Relaxed structures: AgIn with Cu on 2 of 10 Ag sites and Pb on 4 of 10 In sites

The cell and atoms relaxed within their starting symmetry. The learned potential PET-MAD chose the sites of any additives.

The crystal (Ag8Cu2In6Pb4), relaxed in r2SCAN:
{"group": "P-1", "cell": {"a": 7.179, "b": 7.967, "c": 8.579, "alpha": 63.51, "beta": 86.41, "gamma": 82.42}, "sites": [["Ag", "2i", 0.0339, 0.9514, 0.2773], ["Ag", "2i", 0.0859, 0.7431, 0.0661], ["Ag", "2i", 0.3012, 0.1994, 0.5194], ["Ag", "2i", 0.4115, 0.0658, 0.2656], ["Cu", "2i", 0.2201, 0.4404, 0.824], ["In", "2i", 0.0998, 0.3402, 0.1856], ["In", "2i", 0.2716, 0.806, 0.6186], ["In", "2i", 0.2874, 0.0605, 0.9252], ["Pb", "1e", 0.5, 0.5, 0], ["Pb", "1g", 0, 0.5, 0.5], ["Pb", "2i", 0.4144, 0.6575, 0.3056]]}
